Relaxed surfaces of Cu5RbPt14Na9Au (C2/m)

Miller indices refer to the conventional cell with roughly a = 9.3 Å, b = 5.4 Å, c = 42.4 Å, beta = 94.2°. A slab's termination, or an adsorbate's site, needn't be the most stable one. Unless it was free, the lattice is the bulk crystal's, which may come from another functional.

A (001) slab with AuCu4Na7Pt8Rb beyond the crystal's formula (Au4Cu19Na34Pt50Rb4), relaxed in r2SCAN:
111
Lattice="5.3483 0 0 2.6741 4.6449 0 0 0 92.0176" pbc="T T F"
Rb 2.674 1.566 7.241
Cu 5.348 3.113 8.576
Na 5.348 0.019 9.209
Pt 2.674 0.026 10.556
Pt 4.005 2.34 10.573
Pt 6.692 2.34 10.573
Na 5.348 0.048 12.116
Cu 2.674 1.535 12.645
Na 5.348 3.128 13.154
Pt 1.336 0.832 14.734
Pt 4.012 0.832 14.734
Au 2.674 3.154 14.733
Na 5.348 3.185 16.294
Cu 5.348 0.136 16.822
Na 2.674 1.623 17.384
Pt 5.348 1.65 18.89
Pt 4.009 3.971 18.877
Pt 6.688 3.971 18.877
Na 2.674 1.649 20.406
Cu 5.348 3.2 20.942
Na 5.348 0.102 21.486
Pt 2.674 0.103 23
Pt 4.012 2.425 23.001
Pt 6.685 2.425 23.001
Na 5.348 0.102 24.516
Cu 2.674 1.65 25.057
Na 5.348 3.199 25.598
Pt 1.337 0.875 27.113
Pt 4.012 0.875 27.113
Pt 2.674 3.198 27.114
Na 5.348 3.199 28.628
Cu 5.348 0.1 29.173
Na 2.674 1.651 29.707
Pt 5.348 1.651 31.225
Pt 4.014 3.974 31.238
Pt 6.683 3.974 31.238
Na 2.674 1.677 32.725
Cu 5.348 3.164 33.293
Na 5.348 0.114 33.814
Au 2.674 0.146 35.381
Pt 4.011 2.468 35.381
Pt 6.685 2.468 35.381
Na 5.348 0.178 36.948
Cu 2.674 1.773 37.469
Na 5.348 3.26 38.037
Pt 1.34 0.963 39.525
Pt 4.008 0.963 39.525
Pt 2.674 3.287 39.538
Na 5.348 3.287 41.054
Cu 5.348 0.193 41.588
Na 2.674 1.74 42.152
Pt 5.348 1.756 43.625
Pt 4.023 4.057 43.629
Pt 6.674 4.057 43.629
Rb 2.674 1.743 45.469
Cu 5.348 3.293 46.009
Rb 5.348 0.198 46.549
Pt 2.674 0.185 48.393
Pt 4.023 2.529 48.388
Pt 6.674 2.529 48.388
Na 5.348 0.201 49.866
Cu 2.674 1.749 50.43
Na 5.348 3.299 50.963
Pt 1.334 0.978 52.493
Pt 4.014 0.978 52.493
Pt 2.674 3.3 52.48
Na 5.348 3.326 53.981
Cu 5.348 0.168 54.548
Na 2.674 1.764 55.069
Au 5.348 1.796 56.637
Pt 4.011 4.118 56.637
Pt 6.685 4.118 56.637
Na 2.674 1.827 58.204
Cu 5.348 3.423 58.725
Na 5.348 0.265 59.293
Pt 2.674 0.291 60.793
Pt 4.014 2.612 60.78
Pt 6.683 2.612 60.78
Na 5.348 0.29 62.311
Cu 2.674 1.841 62.845
Na 5.348 3.387 63.389
Pt 1.338 1.066 64.905
Pt 4.011 1.066 64.905
Pt 2.674 3.389 64.903
Na 5.348 3.388 66.42
Cu 5.348 0.291 66.961
Na 2.674 1.84 67.502
Pt 5.348 1.838 69.018
Pt 4.012 4.161 69.017
Pt 6.685 4.161 69.017
Na 2.674 1.84 70.532
Cu 5.348 3.386 71.076
Na 5.348 0.292 71.611
Pt 2.674 0.292 73.127
Pt 4.009 2.615 73.141
Pt 6.688 2.615 73.141
Na 5.348 0.319 74.633
Cu 2.674 1.806 75.195
Na 5.348 3.401 75.724
Pt 1.338 1.11 77.283
Pt 4.01 1.11 77.283
Au 2.674 3.433 77.285
Na 5.348 3.458 78.863
Cu 5.348 0.407 79.372
Na 2.674 1.893 79.901
Pt 4.005 4.246 81.445
Pt 6.692 4.246 81.445
Pt 5.348 1.915 81.462
Na 2.674 1.922 82.808
Cu 5.348 3.473 83.442
Rb 5.348 0.375 84.776

A (001) slab with AuCu4Na9Pt14Rb beyond the crystal's formula (Au4Cu19Na36Pt56Rb4), relaxed in r2SCAN:
119
Lattice="5.3483 0 0 2.6741 4.6449 0 0 0 98.6673" pbc="T T F"
Rb 2.674 1.558 7.746
Pt 5.348 1.543 9.85
Pt 3.999 3.887 9.846
Pt 6.697 3.887 9.846
Na 2.674 1.56 11.27
Cu 5.348 3.107 11.865
Na 5.348 0.012 12.398
Pt 2.674 0.015 13.909
Pt 4.006 2.335 13.922
Pt 6.69 2.335 13.922
Na 5.348 0.039 15.406
Cu 2.674 1.527 15.975
Na 5.348 3.122 16.491
Pt 1.337 0.832 18.064
Pt 4.011 0.832 18.064
Au 2.674 3.154 18.064
Na 5.348 3.186 19.629
Cu 5.348 0.137 20.151
Na 2.674 1.623 20.719
Pt 5.348 1.649 22.219
Pt 4.009 3.97 22.205
Pt 6.688 3.97 22.205
Na 2.674 1.648 23.736
Cu 5.348 3.199 24.269
Na 5.348 0.101 24.814
Pt 2.674 0.102 26.328
Pt 4.012 2.425 26.329
Pt 6.685 2.425 26.329
Na 5.348 0.101 27.844
Cu 2.674 1.65 28.385
Na 5.348 3.198 28.926
Pt 1.337 0.875 30.441
Pt 4.012 0.875 30.441
Pt 2.674 3.197 30.442
Na 5.348 3.199 31.956
Cu 5.348 0.1 32.5
Na 2.674 1.651 33.034
Pt 5.348 1.65 34.551
Pt 4.014 3.974 34.564
Pt 6.683 3.974 34.564
Na 2.674 1.677 36.051
Cu 5.348 3.163 36.62
Na 5.348 0.114 37.14
Au 2.674 0.145 38.707
Pt 4.011 2.468 38.707
Pt 6.685 2.468 38.707
Na 5.348 0.177 40.274
Cu 2.674 1.773 40.795
Na 5.348 3.26 41.363
Pt 1.34 0.963 42.85
Pt 4.008 0.963 42.85
Pt 2.674 3.286 42.863
Na 5.348 3.287 44.38
Cu 5.348 0.192 44.913
Na 2.674 1.74 45.477
Pt 5.348 1.756 46.95
Pt 4.023 4.057 46.954
Pt 6.674 4.057 46.954
Rb 2.674 1.743 48.794
Cu 5.348 3.293 49.334
Rb 5.348 0.198 49.874
Pt 2.674 0.185 51.718
Pt 4.023 2.529 51.713
Pt 6.674 2.529 51.713
Na 5.348 0.202 53.19
Cu 2.674 1.749 53.754
Na 5.348 3.299 54.287
Pt 1.334 0.978 55.817
Pt 4.014 0.978 55.817
Pt 2.674 3.3 55.804
Na 5.348 3.326 57.304
Cu 5.348 0.169 57.872
Na 2.674 1.764 58.393
Au 5.348 1.796 59.96
Pt 4.011 4.119 59.96
Pt 6.685 4.119 59.96
Na 2.674 1.828 61.527
Cu 5.348 3.423 62.048
Na 5.348 0.265 62.616
Pt 2.674 0.291 64.116
Pt 4.014 2.612 64.103
Pt 6.683 2.612 64.103
Na 5.348 0.291 65.633
Cu 2.674 1.841 66.167
Na 5.348 3.387 66.711
Pt 1.338 1.066 68.226
Pt 4.011 1.066 68.226
Pt 2.674 3.389 68.225
Na 5.348 3.388 69.741
Cu 5.348 0.292 70.282
Na 2.674 1.84 70.823
Pt 5.348 1.839 72.34
Pt 4.012 4.162 72.338
Pt 6.685 4.162 72.338
Na 2.674 1.841 73.854
Cu 5.348 3.387 74.398
Na 5.348 0.293 74.932
Pt 2.674 0.293 76.449
Pt 4.009 2.616 76.462
Pt 6.688 2.616 76.462
Na 5.348 0.319 77.949
Cu 2.674 1.805 78.516
Na 5.348 3.401 79.039
Pt 1.337 1.109 80.604
Pt 4.011 1.109 80.604
Au 2.674 3.432 80.604
Na 5.348 3.464 82.176
Cu 5.348 0.414 82.692
Na 2.674 1.902 83.261
Pt 4.006 4.251 84.745
Pt 6.69 4.251 84.745
Pt 5.348 1.926 84.758
Na 2.674 1.929 86.27
Cu 5.348 3.479 86.802
Na 5.348 0.382 87.397
Pt 2.674 0.398 88.818
Pt 3.999 2.699 88.821
Pt 6.697 2.699 88.821
Rb 5.348 0.383 90.922

A (001) slab with AuNaPt2Rb beyond the crystal's formula (Au4Cu15Na28Pt44Rb4), relaxed in r2SCAN:
95
Lattice="5.3483 0 0 2.6741 4.6449 0 0 0 81.6165" pbc="T T F"
Rb 5.348 3.126 7.447
Au 2.674 3.133 9.548
Pt 1.35 0.818 9.576
Pt 3.999 0.818 9.576
Na 5.348 3.169 11.076
Cu 5.348 0.14 11.636
Na 2.674 1.614 12.196
Pt 5.348 1.645 13.705
Pt 4.01 3.964 13.681
Pt 6.687 3.964 13.681
Na 2.674 1.646 15.211
Cu 5.348 3.2 15.747
Na 5.348 0.098 16.288
Pt 2.674 0.103 17.804
Pt 4.012 2.425 17.806
Pt 6.685 2.425 17.806
Na 5.348 0.101 19.32
Cu 2.674 1.649 19.861
Na 5.348 3.198 20.403
Pt 1.336 0.874 21.917
Pt 4.012 0.874 21.917
Pt 2.674 3.197 21.918
Na 5.348 3.198 23.432
Cu 5.348 0.1 23.976
Na 2.674 1.65 24.51
Pt 5.348 1.65 26.027
Pt 4.014 3.973 26.04
Pt 6.683 3.973 26.04
Na 2.674 1.676 27.527
Cu 5.348 3.163 28.095
Na 5.348 0.113 28.616
Au 2.674 0.145 30.182
Pt 4.011 2.467 30.183
Pt 6.685 2.467 30.183
Na 5.348 0.177 31.75
Cu 2.674 1.772 32.27
Na 5.348 3.26 32.838
Pt 1.34 0.963 34.326
Pt 4.008 0.963 34.326
Pt 2.674 3.286 34.338
Na 5.348 3.287 35.855
Cu 5.348 0.192 36.388
Na 2.674 1.74 36.952
Pt 5.348 1.756 38.424
Pt 4.023 4.057 38.429
Pt 6.674 4.057 38.429
Rb 2.674 1.743 40.268
Cu 5.348 3.293 40.808
Rb 5.348 0.198 41.348
Pt 2.674 0.185 43.192
Pt 4.023 2.529 43.187
Pt 6.674 2.529 43.187
Na 5.348 0.202 44.664
Cu 2.674 1.749 45.229
Na 5.348 3.299 45.762
Pt 1.334 0.978 47.291
Pt 4.014 0.978 47.291
Pt 2.674 3.3 47.278
Na 5.348 3.326 48.778
Cu 5.348 0.169 49.346
Na 2.674 1.764 49.867
Au 5.348 1.796 51.434
Pt 4.011 4.119 51.434
Pt 6.685 4.119 51.434
Na 2.674 1.828 53
Cu 5.348 3.423 53.521
Na 5.348 0.265 54.089
Pt 2.674 0.292 55.589
Pt 4.014 2.613 55.576
Pt 6.683 2.613 55.576
Na 5.348 0.291 57.107
Cu 2.674 1.842 57.64
Na 5.348 3.388 58.185
Pt 1.338 1.067 59.7
Pt 4.011 1.067 59.7
Pt 2.674 3.389 59.699
Na 5.348 3.388 61.214
Cu 5.348 0.292 61.755
Na 2.674 1.84 62.296
Pt 5.348 1.839 63.812
Pt 4.012 4.161 63.81
Pt 6.685 4.161 63.81
Na 2.674 1.843 65.329
Cu 5.348 3.387 65.869
Na 5.348 0.295 66.406
Pt 2.674 0.296 67.911
Pt 4.01 2.622 67.935
Pt 6.687 2.622 67.935
Na 5.348 0.328 69.421
Cu 2.674 1.801 69.98
Na 5.348 3.417 70.54
Pt 1.324 1.123 72.04
Pt 4.024 1.123 72.04
Au 2.674 3.454 72.069
Rb 5.348 3.46 74.169

A (001) slab with AuCu4Na9Pt14Rb3 beyond the crystal's formula (Au4Cu19Na36Pt56Rb6), relaxed in r2SCAN:
121
Lattice="5.3483 0 0 2.6741 4.6449 0 0 0 100.8257" pbc="T T F"
Rb 2.674 1.763 7.655
Rb 5.348 0.209 9.048
Pt 2.674 0.195 10.897
Pt 4.023 2.539 10.894
Pt 6.674 2.539 10.894
Na 5.348 0.212 12.388
Cu 2.674 1.759 12.934
Na 5.348 3.309 13.477
Pt 1.334 0.988 15
Pt 4.014 0.988 15
Pt 2.674 3.31 14.987
Na 5.348 3.336 16.487
Cu 5.348 0.179 17.053
Na 2.674 1.774 17.573
Au 5.348 1.806 19.143
Pt 4.011 4.129 19.142
Pt 6.685 4.129 19.142
Na 2.674 1.838 20.708
Cu 5.348 3.434 21.23
Na 5.348 0.275 21.797
Pt 2.674 0.301 23.298
Pt 4.014 2.623 23.284
Pt 6.683 2.623 23.284
Na 5.348 0.301 24.815
Cu 2.674 1.852 25.348
Na 5.348 3.398 25.893
Pt 1.338 1.077 27.408
Pt 4.011 1.077 27.408
Pt 2.674 3.399 27.406
Na 5.348 3.398 28.923
Cu 5.348 0.302 29.464
Na 2.674 1.85 30.005
Pt 5.348 1.849 31.521
Pt 4.012 4.172 31.52
Pt 6.685 4.172 31.52
Na 2.674 1.85 33.035
Cu 5.348 3.397 33.579
Na 5.348 0.302 34.113
Pt 2.674 0.302 35.63
Pt 4.008 2.625 35.643
Pt 6.688 2.625 35.643
Na 5.348 0.328 37.13
Cu 2.674 1.815 37.698
Na 5.348 3.41 38.219
Pt 1.337 1.119 39.786
Pt 4.011 1.119 39.786
Au 2.674 3.441 39.786
Na 5.348 3.473 41.353
Cu 5.348 0.423 41.874
Na 2.674 1.911 42.442
Pt 5.348 1.937 43.942
Pt 4.008 4.258 43.929
Pt 6.688 4.258 43.929
Na 2.674 1.937 45.459
Cu 5.348 3.487 45.992
Na 5.348 0.39 46.556
Pt 2.674 0.406 48.029
Pt 4 2.707 48.033
Pt 6.697 2.707 48.033
Rb 5.348 0.392 49.873
Cu 2.674 1.941 50.413
Rb 5.348 3.491 50.953
Pt 1.348 1.176 52.792
Pt 4 1.176 52.792
Pt 2.674 3.477 52.797
Na 5.348 3.493 54.27
Cu 5.348 0.395 54.834
Na 2.674 1.946 55.367
Pt 5.348 1.946 56.883
Pt 4.014 4.269 56.896
Pt 6.683 4.269 56.896
Na 2.674 1.972 58.384
Cu 5.348 3.46 58.952
Na 5.348 0.41 59.472
Au 2.674 0.442 61.04
Pt 4.011 2.764 61.04
Pt 6.685 2.764 61.04
Na 5.348 0.473 62.606
Cu 2.674 2.068 63.127
Na 5.348 3.555 63.695
Pt 1.34 1.258 65.182
Pt 4.008 1.258 65.182
Pt 2.674 3.581 65.195
Na 5.348 3.581 66.713
Cu 5.348 0.486 67.247
Na 2.674 2.033 67.791
Pt 5.348 2.034 69.305
Pt 4.011 4.356 69.306
Pt 6.686 4.356 69.306
Na 2.674 2.033 70.821
Cu 5.348 3.581 71.362
Na 5.348 0.485 71.903
Pt 2.674 0.484 73.419
Pt 4.011 2.806 73.418
Pt 6.686 2.806 73.418
Na 5.348 0.485 74.933
Cu 2.674 2.031 75.477
Na 5.348 3.582 76.011
Pt 1.334 1.26 77.541
Pt 4.014 1.26 77.541
Pt 2.674 3.581 77.528
Na 5.348 3.607 79.028
Cu 5.348 0.449 79.596
Na 2.674 2.045 80.118
Au 5.348 2.076 81.683
Pt 4.011 4.399 81.684
Pt 6.685 4.399 81.684
Na 2.674 2.109 83.252
Cu 5.348 3.704 83.773
Na 5.348 0.547 84.339
Pt 2.674 0.573 85.839
Pt 4.014 2.895 85.826
Pt 6.682 2.895 85.826
Na 5.348 0.574 87.349
Cu 2.674 2.124 87.891
Na 5.348 3.671 88.438
Pt 1.326 1.344 89.931
Pt 4.023 1.344 89.931
Pt 2.674 3.688 89.928
Rb 5.348 3.674 91.778
Rb 2.674 2.12 93.17
